Relaxed surfaces of La2Sr29O32 (Cmmm)

Miller indices refer to the conventional cell with roughly a = 10.3 Å, b = 20.6 Å, c = 10.3 Å. A slab's termination, or an adsorbate's site, needn't be the most stable one. Unless it was free, the lattice is the bulk crystal's, which may come from another functional.

A (010) slab (2 La, 32 O and 29 Sr atoms), relaxed in r2SCAN with the first 32 atoms held:
63
Lattice="10.3301 0 0 0 10.3283 0 0 0 23.4698" pbc="T T F"
Sr 0 0 10.414
O 2.606 0 10.475
Sr 5.165 0 10.517
O 7.724 0 10.475
O 0 2.582 10.494
Sr 2.563 2.582 10.494
O 5.165 2.582 10.494
Sr 7.767 2.582 10.494
O 2.606 5.164 10.513
Sr 5.165 5.164 10.471
O 7.724 5.164 10.513
O 0 7.746 10.494
Sr 2.563 7.746 10.494
O 5.165 7.746 10.494
Sr 7.767 7.746 10.494
Sr 0 5.164 10.574
O 0 0 12.825
Sr 2.492 0 13.091
O 5.165 0 13.131
Sr 7.838 0 13.091
Sr 0 2.483 13.102
O 2.579 2.576 13.082
Sr 5.165 2.586 13.058
O 7.751 2.576 13.082
Sr 2.592 5.164 13.068
O 5.165 5.164 13.091
Sr 7.738 5.164 13.068
Sr 5.165 7.742 13.058
Sr 0 7.846 13.102
O 2.579 7.753 13.082
O 7.751 7.753 13.082
O 0 5.164 13.167
O 0 0 7.932
Sr 2.592 0 7.944
Sr 7.738 0 7.944
Sr 0 2.593 7.948
Sr 0 7.735 7.948
O 5.165 0 8.013
O 2.58 2.589 8.012
Sr 5.165 2.578 7.965
O 7.75 2.589 8.012
Sr 2.577 5.164 7.969
O 5.165 5.164 8.01
Sr 7.753 5.164 7.969
O 2.58 7.739 8.012
O 7.75 7.739 8.012
Sr 5.165 7.75 7.965
O 0 5.164 8.061
O 2.882 0 15.516
O 7.448 0 15.516
O 0 2.88 15.525
O 0 7.448 15.525
La 5.165 0 15.586
Sr 2.486 2.483 15.619
O 5.165 2.527 15.566
Sr 7.844 2.483 15.619
La 0 5.164 15.607
O 2.531 5.164 15.573
Sr 5.165 5.164 15.609
O 7.799 5.164 15.573
Sr 2.486 7.845 15.619
O 5.165 7.801 15.566
Sr 7.844 7.845 15.619

A (010) slab (2 La, 32 O and 29 Sr atoms), relaxed in r2SCAN with the first 31 atoms held:
63
Lattice="10.3301 0 0 0 10.3283 0 0 0 23.7007" pbc="T T F"
O 0 0 10.231
Sr 2.492 0 10.497
O 5.165 0 10.537
Sr 7.838 0 10.497
Sr 0 2.483 10.508
O 2.579 2.576 10.488
Sr 5.165 2.586 10.464
O 7.751 2.576 10.488
Sr 2.592 5.164 10.474
O 5.165 5.164 10.497
Sr 7.738 5.164 10.474
Sr 5.165 7.742 10.464
Sr 0 7.846 10.508
O 2.579 7.753 10.488
O 7.751 7.753 10.488
O 0 5.164 10.574
O 2.832 0 13.056
La 5.165 0 13.056
O 7.498 0 13.056
Sr 2.513 2.512 13.056
O 5.165 2.535 13.056
Sr 7.817 2.512 13.056
O 0 2.824 13.056
La 0 5.164 13.056
O 2.546 5.164 13.056
Sr 5.165 5.164 13.056
O 7.784 5.164 13.056
O 0 7.504 13.056
Sr 2.513 7.816 13.056
O 5.165 7.793 13.056
Sr 7.817 7.816 13.056
Sr 0 0 7.85
Sr 5.165 5.164 7.931
O 2.605 0 7.99
Sr 5.165 0 7.965
O 7.725 0 7.99
O 0 2.608 7.998
Sr 2.572 2.574 7.951
O 5.165 2.589 8.002
Sr 7.758 2.574 7.951
Sr 0 5.164 7.983
O 2.586 5.164 8.01
O 7.744 5.164 8.01
O 0 7.721 7.998
O 5.165 7.74 8.002
Sr 2.572 7.754 7.951
Sr 7.758 7.754 7.951
O 5.165 0 15.476
O 2.584 2.583 15.525
O 7.746 2.583 15.525
O 0 5.164 15.478
O 5.165 5.164 15.526
O 2.584 7.745 15.525
O 7.746 7.745 15.525
Sr 2.482 0 15.57
Sr 7.848 0 15.57
Sr 0 2.481 15.571
Sr 5.165 2.58 15.598
Sr 2.582 5.164 15.599
Sr 7.748 5.164 15.599
Sr 5.165 7.748 15.598
Sr 0 7.847 15.571
O 0 0 15.873

A (001) slab (2 La, 32 O and 29 Sr atoms), relaxed in r2SCAN with the first 32 atoms held:
63
Lattice="10.3283 0 0 -5.1642 10.3121 0 0 0 23.4777" pbc="T T F"
La 0 0 10.493
O 2.535 0 10.493
Sr 5.164 0 10.493
O 7.793 0 10.493
O 0 2.519 10.493
Sr 2.586 2.592 10.493
O 5.164 2.559 10.493
Sr 7.742 2.592 10.493
Sr 0 5.133 10.493
O -2.582 5.156 10.493
O 2.582 5.156 10.493
Sr 5.164 5.179 10.493
Sr -2.578 7.721 10.493
Sr 2.578 7.721 10.493
O 0 7.754 10.493
O 5.164 7.793 10.493
O 0 0 12.825
Sr 2.512 0 13.144
O 5.164 0 13.112
Sr 7.816 0 13.144
O 2.576 2.568 13.079
Sr 5.164 2.582 13.066
O 7.753 2.568 13.079
O 5.164 5.137 13.051
Sr -2.582 5.156 13.094
O 0 5.175 13.051
Sr 2.582 5.156 13.094
O -2.588 7.744 13.079
Sr 0 7.73 13.066
O 2.588 7.744 13.079
Sr 0 2.559 13.165
Sr 5.164 7.754 13.165
Sr 2.616 0 7.931
Sr 7.712 0 7.931
Sr 0 2.601 7.92
Sr 5.164 7.711 7.92
O 0 0 8.045
O 5.164 0 7.999
O 2.575 2.57 7.98
Sr 5.164 2.593 7.963
O 7.754 2.57 7.98
O 0 5.146 7.987
Sr -2.582 5.156 7.954
Sr 2.582 5.156 7.954
O 5.164 5.166 7.987
O -2.59 7.742 7.98
Sr 0 7.72 7.963
O 2.59 7.742 7.98
O 2.867 0 15.517
O 7.461 0 15.517
O 5.164 2.457 15.547
O 0 2.889 15.515
O 5.164 7.423 15.515
O 0 7.855 15.547
La 5.164 0 15.64
Sr 5.164 5.04 15.644
O -2.582 5.156 15.554
O 2.582 5.156 15.554
Sr 0 5.272 15.644
Sr 2.423 2.526 15.668
Sr 7.906 2.526 15.668
Sr -2.741 7.786 15.668
Sr 2.741 7.786 15.668
